Relaxed surfaces of LaB6 (Pm-3m)

Miller indices refer to the conventional cell with roughly a = 4.2 Å. A slab's termination, or an adsorbate's site, needn't be the most stable one. Unless it was free, the lattice is the bulk crystal's, which may come from another functional.

A (100) slab with La beyond the crystal's formula (B18La4), relaxed in r2SCAN:
22
Lattice="4.1528 0 0 0 4.1528 0 0 0 28.0983" pbc="T T F"
La 0 0 8.108
B 2.076 2.076 8.566
B 2.076 0.833 9.877
B 0.833 2.076 9.877
B 3.32 2.076 9.877
B 2.076 3.32 9.877
B 2.076 2.076 11.14
La 0 0 11.906
B 2.076 2.076 12.804
B 2.076 0.833 14.049
B 0.833 2.076 14.049
B 3.32 2.076 14.049
B 2.076 3.32 14.049
B 2.076 2.076 15.294
La 0 0 16.192
B 2.076 2.076 16.959
B 2.076 0.833 18.221
B 0.833 2.076 18.221
B 3.32 2.076 18.221
B 2.076 3.32 18.221
B 2.076 2.076 19.532
La 0 0 19.99

A (100) slab with B4La3 beyond the crystal's formula (B34La8), relaxed in r2SCAN:
42
Lattice="5.8729 0 0 0 5.8729 0 0 0 28.0983" pbc="T T F"
La 0 0 8.19
La 2.936 2.936 8.19
B 0 2.936 8.629
B 2.06 0.877 9.849
B 3.813 0.877 9.849
B 2.06 4.996 9.849
B 3.813 4.996 9.849
B 0.882 2.054 9.924
B 4.991 2.054 9.924
B 0.882 3.818 9.924
B 4.991 3.818 9.924
B 2.936 0 11.099
B 0 2.936 11.168
La 0 0 11.929
La 2.936 2.936 11.929
B 2.936 0 12.79
B 0 2.936 12.81
B 2.058 0.879 14.049
B 3.815 0.879 14.049
B 0.88 2.057 14.049
B 4.993 2.057 14.049
B 0.88 3.816 14.049
B 4.993 3.816 14.049
B 2.058 4.994 14.049
B 3.815 4.994 14.049
B 2.936 0 15.308
B 0 2.936 15.288
La 0 0 16.169
La 2.936 2.936 16.169
B 0 2.936 16.93
B 2.936 0 16.999
B 2.06 0.877 18.249
B 3.813 0.877 18.249
B 0.882 2.054 18.174
B 4.991 2.054 18.174
B 0.882 3.818 18.174
B 4.991 3.818 18.174
B 2.06 4.996 18.249
B 3.813 4.996 18.249
B 0 2.936 19.469
La 0 0 19.908
La 2.936 2.936 19.908

A (100) slab with B4La2 beyond the crystal's formula (B16La4), relaxed in r2SCAN:
20
Lattice="4.1528 0 0 0 4.1528 0 0 0 28.0983" pbc="T T F"
La 0 0 8.281
B 2.076 0.836 9.895
B 0.836 2.076 9.895
B 3.317 2.076 9.895
B 2.076 3.317 9.895
B 2.076 2.076 11.131
La 0 0 11.932
B 2.076 2.076 12.799
B 2.076 0.834 14.049
B 0.834 2.076 14.049
B 3.318 2.076 14.049
B 2.076 3.318 14.049
B 2.076 2.076 15.299
La 0 0 16.166
B 2.076 2.076 16.968
B 2.076 0.836 18.203
B 0.836 2.076 18.203
B 3.317 2.076 18.203
B 2.076 3.317 18.203
La 0 0 19.818

A (100) slab with B6 beyond the crystal's formula (B18La2), relaxed in r2SCAN:
20
Lattice="4.1528 0 0 0 4.1528 0 0 0 26.4368" pbc="T T F"
B 2.076 2.076 8.082
B 2.076 0.808 9.113
B 0.808 2.076 9.113
B 3.344 2.076 9.113
B 2.076 3.344 9.113
B 2.076 2.076 10.295
La 0 0 11.216
B 2.076 2.076 11.981
B 2.076 0.828 13.218
B 0.828 2.076 13.218
B 3.324 2.076 13.218
B 2.076 3.324 13.218
B 2.076 2.076 14.456
La 0 0 15.221
B 2.076 2.076 16.142
B 2.076 0.808 17.324
B 0.808 2.076 17.324
B 3.344 2.076 17.324
B 2.076 3.344 17.324
B 2.076 2.076 18.355
